Relaxed structures from a DFT study of Al on Ga's site at the intrinsic stacking fault on (111) in GaSb (F-43m)

They can include metastable forms and reference structures, such as a clean host or a free molecule. Learned potentials proposed many of the starting structures, and made any amorphous part.

A guest at one site (AlGa95Sb96), relaxed in r2SCAN:
192
Lattice="13.009 -7.5107 0 0 15.0215 0 0 0 28.3559" pbc="T T T"
Sb 6.504 -3.756 2.637
Sb 10.841 -3.756 2.638
Sb 0 0 2.638
Sb 4.336 0 2.638
Sb 8.672 0 2.638
Sb 2.168 3.755 2.638
Sb 6.504 3.755 2.638
Sb 10.841 3.755 2.637
Sb 0 7.51 2.637
Sb 4.336 7.51 2.638
Sb 8.672 7.511 2.637
Sb 2.168 11.266 2.638
Ga 8.673 -5.007 3.522
Ga 2.168 -1.252 3.522
Ga 6.505 -1.252 3.522
Ga 10.841 -1.252 3.522
Ga 0 2.503 3.522
Ga 4.336 2.503 3.522
Ga 8.673 2.504 3.522
Ga 2.168 6.259 3.522
Ga 6.505 6.259 3.522
Ga 10.841 6.259 3.522
Ga 0 10.014 3.522
Ga 4.336 10.014 3.522
Sb 8.672 -5.007 6.177
Sb 2.168 -1.252 6.178
Sb 6.504 -1.252 6.177
Sb 10.84 -1.252 6.177
Sb 0 2.503 6.177
Sb 4.336 2.503 6.177
Sb 8.673 2.504 6.177
Sb 2.168 6.259 6.177
Sb 6.504 6.259 6.177
Sb 10.84 6.258 6.177
Sb 0 10.013 6.177
Sb 4.336 10.014 6.177
Ga 10.84 -6.259 7.06
Ga 4.336 -2.504 7.06
Ga 8.673 -2.504 7.061
Ga 2.168 1.252 7.063
Ga 6.505 1.252 7.06
Ga 10.841 1.252 7.061
Ga 0 5.007 7.06
Ga 4.337 5.007 7.06
Ga 8.673 5.007 7.061
Ga 2.168 8.762 7.061
Ga 6.505 8.763 7.061
Ga 0 12.517 7.06
Sb 10.839 -6.259 9.713
Sb 8.672 -2.504 9.715
Sb 13.007 -2.503 9.714
Sb 2.167 1.252 9.716
Sb 6.505 1.252 9.714
Sb 10.84 1.251 9.714
Sb 4.337 5.008 9.714
Sb 8.672 5.007 9.715
Sb 2.167 8.762 9.715
Sb 6.504 8.762 9.714
Sb -0.001 12.516 9.714
Sb 4.336 12.516 9.714
Ga 6.505 -3.756 10.603
Ga 10.841 -3.755 10.604
Ga 4.34 -0.002 10.6
Ga 8.673 0 10.603
Ga 2.168 3.759 10.6
Ga 6.505 3.756 10.604
Ga 10.841 3.755 10.603
Ga -0.001 7.511 10.603
Ga 4.337 7.511 10.603
Ga 8.672 7.511 10.603
Ga 13.005 7.509 10.6
Ga 2.168 11.266 10.604
Sb 10.841 -3.756 13.274
Sb 4.347 -0.007 13.269
Sb 8.675 -0.001 13.273
Sb 13.007 0.003 13.273
Sb 2.167 3.768 13.269
Sb 6.503 3.755 13.274
Sb 10.838 3.752 13.273
Sb 4.337 7.514 13.273
Sb 8.669 7.51 13.274
Sb 12.997 7.504 13.269
Sb 2.167 11.267 13.274
Sb 6.506 11.263 13.274
Ga 8.672 -2.505 14.166
Ga 13.006 -2.499 14.166
Ga 6.509 1.249 14.166
Al 2.167 1.251 14.163
Ga 10.839 1.251 14.167
Ga 4.336 5.012 14.166
Ga 8.671 5.006 14.166
Ga 13.003 5.002 14.166
Ga 2.167 8.763 14.166
Ga 6.503 8.762 14.167
Ga 10.834 8.76 14.166
Ga 4.339 12.513 14.166
Sb 10.842 -6.26 16.835
Sb 4.338 -2.502 16.835
Sb 8.674 -2.503 16.835
Sb 2.169 1.253 16.845
Sb 6.505 1.251 16.835
Sb 10.842 1.252 16.836
Sb 0.002 5.008 16.835
Sb 4.336 5.008 16.835
Sb 8.673 5.008 16.835
Sb 2.169 8.763 16.835
Sb 6.505 8.763 16.836
Sb 0 12.519 16.835
Ga 6.506 -3.754 17.724
Ga 10.842 -3.755 17.722
Ga 0.001 0 17.729
Ga 4.339 0 17.729
Ga 8.674 0.001 17.724
Ga 2.169 3.758 17.729
Ga 6.505 3.756 17.722
Ga 10.842 3.756 17.723
Ga 0.002 7.512 17.724
Ga 4.338 7.512 17.724
Ga 8.674 7.511 17.724
Ga 2.169 11.267 17.722
Sb 6.505 -3.756 20.376
Sb 10.841 -3.756 20.375
Sb 4.338 -0.001 20.38
Sb 8.673 0 20.376
Sb 2.168 3.757 20.38
Sb 6.504 3.755 20.375
Sb 10.841 3.755 20.376
Sb 0 7.511 20.377
Sb 4.336 7.511 20.377
Sb 8.673 7.51 20.376
Sb 13.008 7.51 20.38
Sb 2.168 11.266 20.375
Ga 8.674 -5.007 21.26
Ga 2.169 -1.252 21.26
Ga 6.507 -1.252 21.262
Ga 10.842 -1.252 21.26
Ga 0 2.504 21.261
Ga 4.337 2.504 21.261
Ga 8.673 2.504 21.26
Ga 2.169 6.261 21.262
Ga 6.505 6.259 21.26
Ga 10.84 6.258 21.262
Ga 0.001 10.015 21.26
Ga 4.337 10.015 21.26
Sb 8.673 -5.007 23.915
Sb 2.168 -1.252 23.916
Sb 6.505 -1.252 23.916
Sb 10.841 -1.252 23.915
Sb 0 2.504 23.916
Sb 4.337 2.504 23.916
Sb 8.673 2.503 23.915
Sb 2.168 6.26 23.917
Sb 6.505 6.259 23.915
Sb 10.841 6.259 23.916
Sb 0 10.015 23.915
Sb 4.336 10.014 23.915
Ga 10.841 -6.259 24.8
Ga 4.337 -2.503 24.8
Ga 8.674 -2.504 24.8
Ga 2.169 1.252 24.8
Ga 6.505 1.252 24.8
Ga 10.841 1.252 24.799
Ga 0.001 5.007 24.8
Ga 4.337 5.008 24.8
Ga 8.673 5.007 24.8
Ga 2.169 8.763 24.8
Ga 6.505 8.763 24.799
Ga 0.001 12.518 24.8
Sb 10.841 -6.259 27.455
Sb 4.336 -2.504 27.455
Sb 8.673 -2.504 27.455
Sb 2.168 1.252 27.454
Sb 6.504 1.252 27.455
Sb 10.841 1.252 27.454
Sb 0 5.007 27.455
Sb 4.336 5.007 27.455
Sb 8.672 5.007 27.455
Sb 2.168 8.763 27.455
Sb 6.504 8.762 27.454
Sb 0 12.518 27.455
Ga 6.505 -3.755 28.338
Ga 10.841 -3.755 28.339
Ga 0 0 28.339
Ga 4.337 0 28.339
Ga 8.673 0 28.338
Ga 2.169 3.756 28.339
Ga 6.505 3.755 28.339
Ga 10.841 3.755 28.338
Ga 0 7.511 28.338
Ga 4.337 7.511 28.339
Ga 8.673 7.511 28.338
Ga 2.169 11.267 28.339

A guest at one site (AlGa95Sb96), relaxed in r2SCAN:
192
Lattice="13.009 -7.5107 0 0 15.0215 0 0 0 28.3559" pbc="T T T"
Sb 6.504 -3.755 2.636
Sb 10.841 -3.756 2.638
Sb 0 0 2.638
Sb 4.336 0 2.637
Sb 8.673 0 2.638
Sb 2.168 3.755 2.638
Sb 6.506 3.756 2.637
Sb 10.841 3.755 2.638
Sb 0 7.509 2.637
Sb 4.336 7.51 2.638
Sb 8.673 7.51 2.638
Sb 2.168 11.266 2.637
Ga 8.672 -5.007 3.52
Ga 2.169 -1.252 3.523
Ga 6.505 -1.252 3.522
Ga 10.841 -1.252 3.522
Ga 0 2.504 3.523
Ga 4.338 2.504 3.52
Ga 8.674 2.503 3.522
Ga 2.169 6.259 3.522
Ga 6.505 6.259 3.522
Ga 10.841 6.259 3.523
Ga 0.001 10.013 3.52
Ga 4.337 10.014 3.522
Sb 8.67 -5.006 6.174
Sb 2.168 -1.252 6.178
Sb 6.504 -1.252 6.177
Sb 10.841 -1.252 6.177
Sb 0 2.503 6.178
Sb 4.338 2.504 6.174
Sb 8.673 2.503 6.177
Sb 2.168 6.258 6.177
Sb 6.504 6.259 6.177
Sb 10.841 6.259 6.178
Sb 0 10.011 6.174
Sb 4.336 10.014 6.177
Ga 10.837 -6.257 7.058
Ga 4.337 -2.504 7.062
Ga 8.673 -2.503 7.061
Ga 2.172 1.254 7.058
Ga 6.505 1.252 7.061
Ga 10.841 1.251 7.061
Ga 0.001 5.007 7.062
Ga 4.337 5.007 7.061
Ga 8.673 5.007 7.062
Ga 2.169 8.762 7.061
Ga 6.504 8.763 7.061
Ga 0 12.513 7.058
Sb 10.83 -6.254 9.711
Sb 4.335 -2.504 9.716
Sb 8.67 -2.502 9.715
Sb 10.84 1.248 9.715
Sb 2.177 1.257 9.711
Sb 6.507 1.252 9.715
Sb 0 5.006 9.716
Sb 4.338 5.009 9.715
Sb 8.673 5.007 9.716
Sb 2.169 8.759 9.715
Sb 6.501 8.763 9.715
Sb 0 12.507 9.711
Ga 6.504 -3.755 10.604
Ga 10.837 -3.752 10.603
Al 0 0 10.606
Ga 4.342 0.001 10.603
Ga 8.673 0 10.604
Ga 2.172 3.759 10.604
Ga 6.505 3.756 10.604
Ga 10.84 3.75 10.603
Ga 0 7.51 10.604
Ga 4.337 7.511 10.604
Ga 8.667 7.512 10.603
Ga 2.169 11.261 10.603
Sb 6.504 -3.756 13.274
Sb 10.84 -3.756 13.274
Sb 0 0 13.287
Sb 4.336 0 13.274
Sb 8.672 -0.001 13.274
Sb 2.168 3.754 13.274
Sb 6.504 3.755 13.274
Sb 10.841 3.755 13.274
Sb 0 7.51 13.274
Sb 4.336 7.51 13.274
Sb 8.672 7.511 13.274
Sb 2.167 11.266 13.274
Ga 10.838 -6.259 14.173
Ga 8.671 -2.505 14.167
Ga 2.169 1.252 14.173
Ga 6.503 1.25 14.167
Ga 10.84 1.251 14.167
Ga -0.001 5.006 14.166
Ga 4.335 5.006 14.167
Ga 8.672 5.007 14.166
Ga 13.008 5.004 14.173
Ga 2.167 8.762 14.167
Ga 6.503 8.762 14.167
Ga 4.335 12.517 14.166
Sb 10.84 -6.258 16.839
Sb 4.337 -2.503 16.835
Sb 8.674 -2.503 16.835
Sb 2.171 1.253 16.84
Sb 6.506 1.252 16.836
Sb 10.842 1.252 16.836
Sb 0.001 5.007 16.835
Sb 4.338 5.008 16.836
Sb 8.674 5.007 16.835
Sb 2.169 8.763 16.835
Sb 6.505 8.763 16.836
Sb 0.001 12.516 16.84
Ga 6.506 -3.755 17.723
Ga 10.842 -3.753 17.725
Ga 0.001 0.001 17.724
Ga 4.339 0 17.725
Ga 8.674 0.001 17.724
Ga 2.17 3.758 17.725
Ga 6.506 3.756 17.724
Ga 10.841 3.755 17.725
Ga 0.002 7.511 17.723
Ga 4.338 7.511 17.724
Ga 8.673 7.511 17.725
Ga 2.171 11.266 17.725
Sb 6.505 -3.755 20.376
Sb 10.841 -3.755 20.377
Sb 0 0 20.376
Sb 4.337 0 20.377
Sb 8.673 0 20.376
Sb 2.169 3.756 20.378
Sb 6.505 3.755 20.377
Sb 10.841 3.755 20.377
Sb 0.001 7.511 20.376
Sb 4.337 7.511 20.376
Sb 8.673 7.51 20.377
Sb 2.169 11.266 20.377
Ga 8.674 -5.007 21.26
Ga 2.169 -1.252 21.26
Ga 6.506 -1.252 21.261
Ga 10.842 -1.251 21.26
Ga 0.001 2.503 21.26
Ga 4.337 2.504 21.26
Ga 8.673 2.503 21.261
Ga 2.169 6.26 21.261
Ga 6.505 6.259 21.261
Ga 10.842 6.259 21.26
Ga 0.001 10.014 21.26
Ga 4.338 10.014 21.26
Sb 8.673 -5.007 23.915
Sb 2.169 -1.252 23.915
Sb 6.505 -1.252 23.915
Sb 10.841 -1.252 23.915
Sb 0.001 2.503 23.915
Sb 4.337 2.503 23.915
Sb 8.673 2.503 23.916
Sb 2.169 6.259 23.916
Sb 6.505 6.259 23.916
Sb 10.841 6.259 23.915
Sb 0.001 10.014 23.915
Sb 4.337 10.014 23.915
Ga 10.842 -6.259 24.8
Ga 4.337 -2.503 24.799
Ga 8.674 -2.504 24.8
Ga 2.169 1.252 24.8
Ga 6.505 1.252 24.8
Ga 10.842 1.252 24.8
Ga 0.001 5.007 24.799
Ga 4.337 5.007 24.8
Ga 8.674 5.007 24.799
Ga 2.169 8.763 24.8
Ga 6.506 8.762 24.8
Ga 0.001 12.518 24.8
Sb 10.841 -6.259 27.455
Sb 4.336 -2.504 27.454
Sb 8.673 -2.504 27.454
Sb 2.168 1.252 27.455
Sb 6.505 1.252 27.455
Sb 10.841 1.252 27.455
Sb 0 5.007 27.454
Sb 4.337 5.007 27.455
Sb 8.673 5.007 27.454
Sb 2.169 8.762 27.454
Sb 6.505 8.762 27.455
Sb 0 12.518 27.454
Ga 6.505 -3.755 28.338
Ga 10.842 -3.755 28.339
Ga 0.001 0 28.339
Ga 4.337 0 28.339
Ga 8.674 0 28.339
Ga 2.169 3.755 28.339
Ga 6.506 3.756 28.338
Ga 10.842 3.755 28.339
Ga 0.001 7.51 28.338
Ga 4.337 7.511 28.339
Ga 8.673 7.511 28.339
Ga 2.169 11.266 28.338

A guest at one site (AlGa95Sb96), relaxed in r2SCAN:
192
Lattice="13.009 -7.5107 0 0 15.0215 0 0 0 28.3559" pbc="T T T"
Sb 6.505 -3.756 2.638
Sb 10.841 -3.756 2.638
Sb 0 0 2.638
Sb 4.336 0 2.638
Sb 8.673 0 2.638
Sb 2.168 3.755 2.638
Sb 6.504 3.755 2.638
Sb 10.841 3.755 2.638
Sb 0 7.511 2.638
Sb 4.337 7.511 2.638
Sb 8.673 7.511 2.638
Sb 2.168 11.266 2.638
Ga 8.673 -5.007 3.523
Ga 2.169 -1.252 3.522
Ga 6.505 -1.252 3.522
Ga 10.841 -1.252 3.522
Ga 0.001 2.504 3.522
Ga 4.337 2.504 3.523
Ga 8.673 2.504 3.522
Ga 2.169 6.259 3.522
Ga 6.505 6.259 3.522
Ga 10.841 6.259 3.522
Ga 0.001 10.015 3.523
Ga 4.337 10.014 3.522
Sb 8.673 -5.008 6.178
Sb 2.168 -1.252 6.178
Sb 6.505 -1.252 6.177
Sb 10.841 -1.252 6.177
Sb 0 2.503 6.178
Sb 4.336 2.503 6.178
Sb 8.673 2.503 6.177
Sb 2.168 6.259 6.177
Sb 6.504 6.259 6.177
Sb 10.841 6.259 6.178
Sb 0 10.014 6.178
Sb 4.336 10.014 6.177
Ga 10.841 -6.259 7.062
Ga 4.337 -2.504 7.061
Ga 8.673 -2.504 7.061
Ga 2.168 1.252 7.062
Ga 6.505 1.252 7.061
Ga 10.841 1.252 7.061
Ga 0 5.007 7.061
Ga 4.337 5.007 7.061
Ga 8.673 5.007 7.061
Ga 2.169 8.762 7.061
Ga 6.505 8.763 7.061
Ga 0.001 12.518 7.062
Sb 10.841 -6.26 9.716
Sb 4.337 -2.504 9.714
Sb 8.672 -2.504 9.715
Sb 2.168 1.251 9.716
Sb 6.505 1.251 9.715
Sb 10.841 1.251 9.715
Sb 0 5.007 9.715
Sb 4.336 5.007 9.715
Sb 8.672 5.006 9.714
Sb 2.168 8.762 9.715
Sb 6.504 8.762 9.715
Sb 0 12.518 9.716
Ga 6.505 -3.756 10.603
Ga 10.841 -3.755 10.602
Ga 0.001 0 10.605
Ga 4.337 -0.001 10.602
Ga 8.673 0 10.603
Ga 2.169 3.756 10.603
Ga 6.505 3.755 10.603
Ga 10.841 3.755 10.602
Ga 0 7.511 10.604
Ga 4.337 7.511 10.603
Ga 8.673 7.51 10.602
Ga 2.169 11.266 10.602
Sb 6.504 -3.756 13.273
Sb 10.84 -3.755 13.272
Sb 0 -0.001 13.275
Sb 4.337 -0.001 13.272
Sb 8.672 -0.001 13.273
Sb 2.168 3.756 13.272
Sb 6.504 3.755 13.274
Sb 10.839 3.754 13.272
Sb -0.001 7.51 13.274
Sb 4.336 7.51 13.273
Sb 8.671 7.51 13.272
Sb 2.169 11.265 13.272
Ga 8.671 -2.504 14.166
Ga 2.17 1.253 14.163
Ga 6.504 1.251 14.166
Ga 10.839 1.25 14.166
Ga -0.001 5.006 14.166
Ga 4.335 5.007 14.166
Ga 8.671 5.006 14.166
Ga 2.167 8.761 14.166
Ga 6.503 8.761 14.166
Ga 10.837 8.763 14.163
Ga -0.001 12.513 14.163
Ga 4.336 12.517 14.166
Sb 10.831 -6.252 16.83
Sb 4.337 -2.503 16.835
Sb 8.671 -2.501 16.835
Sb 10.841 1.249 16.835
Sb 2.181 1.259 16.83
Sb 6.509 1.253 16.835
Sb 0.001 5.007 16.835
Sb 4.34 5.01 16.835
Sb 8.674 5.007 16.835
Sb 2.17 8.759 16.835
Sb 6.502 8.763 16.835
Sb 0.001 12.505 16.83
Ga 6.505 -3.754 17.723
Ga 10.838 -3.751 17.723
Al 0.002 0 17.719
Ga 4.344 0.002 17.723
Ga 8.674 0 17.724
Ga 2.173 3.76 17.723
Ga 6.507 3.756 17.723
Ga 10.841 3.75 17.723
Ga 0.002 7.51 17.723
Ga 4.338 7.511 17.724
Ga 8.669 7.512 17.723
Ga 2.171 11.261 17.723
Sb 6.505 -3.756 20.376
Sb 10.841 -3.756 20.376
Sb 0 0 20.386
Sb 4.337 0 20.376
Sb 8.673 0 20.377
Sb 2.169 3.755 20.376
Sb 6.505 3.755 20.376
Sb 10.841 3.755 20.376
Sb 0 7.51 20.376
Sb 4.337 7.511 20.377
Sb 8.674 7.511 20.376
Sb 2.168 11.266 20.376
Ga 8.673 -5.007 21.26
Ga 2.17 -1.252 21.265
Ga 6.505 -1.252 21.26
Ga 10.842 -1.252 21.26
Ga 0.001 2.505 21.265
Ga 4.337 2.504 21.26
Ga 8.674 2.504 21.26
Ga 2.169 6.259 21.26
Ga 6.506 6.259 21.26
Ga 10.841 6.258 21.265
Ga 0.001 10.014 21.26
Ga 4.337 10.015 21.26
Sb 8.673 -5.007 23.915
Sb 2.17 -1.253 23.918
Sb 6.505 -1.252 23.915
Sb 10.841 -1.252 23.915
Sb 0 2.506 23.918
Sb 4.337 2.503 23.915
Sb 8.673 2.503 23.916
Sb 2.169 6.259 23.916
Sb 6.505 6.259 23.915
Sb 10.839 6.258 23.919
Sb 0 10.014 23.915
Sb 4.337 10.014 23.915
Ga 10.841 -6.258 24.8
Ga 4.338 -2.504 24.801
Ga 8.674 -2.503 24.8
Ga 2.169 1.252 24.8
Ga 6.505 1.252 24.8
Ga 10.842 1.252 24.8
Ga 0.001 5.009 24.802
Ga 4.337 5.007 24.8
Ga 8.672 5.007 24.802
Ga 2.169 8.763 24.8
Ga 6.505 8.762 24.8
Ga 0.001 12.518 24.8
Sb 10.841 -6.259 27.455
Sb 4.337 -2.504 27.456
Sb 8.673 -2.504 27.455
Sb 2.168 1.252 27.455
Sb 6.505 1.252 27.455
Sb 10.841 1.252 27.455
Sb 0 5.008 27.456
Sb 4.337 5.007 27.455
Sb 8.672 5.007 27.456
Sb 2.169 8.763 27.455
Sb 6.505 8.762 27.455
Sb 0 12.518 27.455
Ga 6.506 -3.756 28.339
Ga 10.842 -3.755 28.339
Ga 0.001 0 28.339
Ga 4.337 0 28.339
Ga 8.673 0 28.339
Ga 2.169 3.756 28.339
Ga 6.505 3.755 28.34
Ga 10.841 3.755 28.339
Ga 0.001 7.512 28.339
Ga 4.337 7.511 28.339
Ga 8.673 7.511 28.339
Ga 2.169 11.266 28.339

A guest at one site (AlGa95Sb96), relaxed in r2SCAN:
192
Lattice="13.009 -7.5107 0 0 15.0215 0 0 0 28.3559" pbc="T T T"
Sb 6.505 -3.756 2.638
Sb 10.841 -3.755 2.638
Sb 4.338 -0.001 2.642
Sb 8.673 0 2.638
Sb 2.168 3.758 2.642
Sb 6.505 3.755 2.638
Sb 10.841 3.755 2.638
Sb 0 7.511 2.638
Sb 4.337 7.511 2.638
Sb 8.673 7.511 2.638
Sb 13.007 7.51 2.642
Sb 2.168 11.266 2.638
Ga 8.673 -5.007 3.522
Ga 2.169 -1.252 3.523
Ga 6.507 -1.252 3.524
Ga 10.842 -1.252 3.522
Ga 0 2.504 3.523
Ga 4.337 2.504 3.523
Ga 8.673 2.504 3.523
Ga 2.169 6.261 3.524
Ga 6.505 6.259 3.522
Ga 10.84 6.258 3.524
Ga 0 10.015 3.522
Ga 4.337 10.015 3.523
Sb 8.673 -5.007 6.178
Sb 2.169 -1.252 6.178
Sb 6.505 -1.252 6.179
Sb 10.841 -1.252 6.177
Sb 0 2.504 6.178
Sb 4.337 2.504 6.178
Sb 8.673 2.503 6.178
Sb 2.168 6.26 6.179
Sb 6.505 6.259 6.178
Sb 10.841 6.259 6.179
Sb 0 10.014 6.178
Sb 4.337 10.014 6.178
Ga 10.841 -6.259 7.062
Ga 4.337 -2.503 7.062
Ga 8.674 -2.504 7.062
Ga 2.169 1.252 7.062
Ga 6.505 1.252 7.062
Ga 10.842 1.252 7.061
Ga 0.001 5.007 7.062
Ga 4.337 5.007 7.062
Ga 8.673 5.007 7.062
Ga 2.169 8.763 7.062
Ga 6.505 8.763 7.062
Ga 0.001 12.518 7.062
Sb 10.841 -6.259 9.715
Sb 4.336 -2.504 9.716
Sb 8.673 -2.504 9.716
Sb 2.168 1.251 9.716
Sb 6.505 1.252 9.716
Sb 10.841 1.251 9.715
Sb 0 5.007 9.715
Sb 4.337 5.007 9.716
Sb 8.673 5.007 9.716
Sb 2.168 8.763 9.716
Sb 6.505 8.762 9.715
Sb 0 12.518 9.716
Ga 6.505 -3.755 10.603
Ga 10.842 -3.755 10.604
Ga 0.001 0 10.604
Ga 4.337 0 10.604
Ga 8.674 0 10.603
Ga 2.169 3.755 10.604
Ga 6.505 3.755 10.604
Ga 10.842 3.755 10.603
Ga 0.001 7.511 10.603
Ga 4.337 7.511 10.603
Ga 8.673 7.511 10.603
Ga 2.169 11.266 10.604
Sb 6.504 -3.756 13.273
Sb 10.841 -3.756 13.274
Sb 0 -0.001 13.274
Sb 4.336 -0.001 13.274
Sb 8.672 0 13.273
Sb 2.168 3.755 13.274
Sb 6.504 3.755 13.274
Sb 10.841 3.755 13.273
Sb 0 7.51 13.273
Sb 4.336 7.51 13.273
Sb 8.672 7.51 13.273
Sb 2.168 11.265 13.274
Ga 8.671 -2.504 14.165
Ga 2.167 1.251 14.166
Ga 6.504 1.251 14.166
Ga 10.84 1.251 14.166
Ga -0.001 5.006 14.166
Ga 4.335 5.006 14.166
Ga 8.672 5.006 14.165
Ga 2.167 8.761 14.165
Ga 6.504 8.761 14.166
Ga 10.84 8.761 14.166
Ga -0.001 12.517 14.166
Ga 4.335 12.517 14.166
Sb 10.842 -6.259 16.834
Sb 4.337 -2.503 16.835
Sb 8.673 -2.503 16.833
Sb 2.169 1.252 16.835
Sb 6.505 1.252 16.835
Sb 10.842 1.252 16.834
Sb 0.001 5.007 16.834
Sb 4.337 5.007 16.835
Sb 8.675 5.008 16.834
Sb 2.169 8.762 16.834
Sb 6.505 8.763 16.834
Sb 0.001 12.518 16.835
Ga 6.506 -3.755 17.723
Ga 10.841 -3.754 17.72
Ga 0.002 0 17.724
Ga 4.338 0.001 17.723
Ga 8.674 0 17.722
Ga 2.17 3.756 17.724
Ga 6.507 3.757 17.721
Ga 10.843 3.756 17.723
Ga 0.001 7.511 17.722
Ga 4.338 7.511 17.723
Ga 8.674 7.511 17.722
Ga 2.17 11.265 17.721
Sb 6.505 -3.756 20.375
Sb 10.839 -3.754 20.372
Sb 0 0 20.376
Sb 4.336 0 20.376
Sb 8.673 0 20.375
Sb 2.169 3.755 20.376
Sb 6.507 3.756 20.373
Sb 10.841 3.755 20.375
Sb 0 7.51 20.375
Sb 4.337 7.51 20.375
Sb 8.673 7.511 20.375
Sb 2.168 11.263 20.373
Ga 8.673 -5.007 21.259
Ga 13.006 -5.005 21.256
Ga 6.505 -1.252 21.259
Ga 10.841 -1.252 21.259
Ga 4.341 2.506 21.256
Ga 8.673 2.504 21.259
Ga 2.169 6.259 21.259
Ga 6.505 6.259 21.259
Ga 10.841 6.259 21.259
Ga 0.001 10.014 21.259
Ga 4.337 10.014 21.259
Ga 2.169 13.765 21.256
Sb 8.67 -5.006 23.914
Sb 12.999 -5.001 23.911
Sb 6.504 -1.252 23.915
Sb 10.839 -1.25 23.914
Sb 4.347 2.51 23.911
Sb 8.676 2.504 23.915
Sb 2.168 6.258 23.915
Sb 6.507 6.261 23.915
Sb 10.841 6.259 23.915
Sb 0 10.011 23.915
Sb 4.338 10.011 23.915
Sb 2.168 13.758 23.911
Ga 8.673 -2.503 24.799
Ga 13.006 -2.5 24.799
Al 2.169 1.252 24.799
Ga 6.51 1.253 24.799
Ga 10.841 1.252 24.8
Ga 4.34 5.012 24.799
Ga 8.674 5.008 24.8
Ga 2.169 8.762 24.8
Ga 6.505 8.763 24.8
Ga 10.836 8.764 24.799
Ga -0.001 12.513 24.799
Ga 4.339 12.513 24.799
Sb 10.841 -6.259 27.455
Sb 4.336 -2.503 27.454
Sb 8.673 -2.503 27.454
Sb 2.168 1.252 27.467
Sb 6.505 1.252 27.455
Sb 10.841 1.252 27.455
Sb 0 5.007 27.454
Sb 4.337 5.007 27.455
Sb 8.673 5.007 27.455
Sb 2.169 8.762 27.455
Sb 6.505 8.763 27.455
Sb 0 12.518 27.455
Ga 6.505 -3.755 28.339
Ga 10.841 -3.755 28.339
Ga -0.001 -0.001 28.344
Ga 4.339 -0.001 28.344
Ga 8.673 0 28.339
Ga 2.169 3.758 28.345
Ga 6.505 3.756 28.339
Ga 10.842 3.756 28.339
Ga 0.001 7.511 28.339
Ga 4.337 7.511 28.339
Ga 8.673 7.511 28.339
Ga 2.169 11.266 28.339
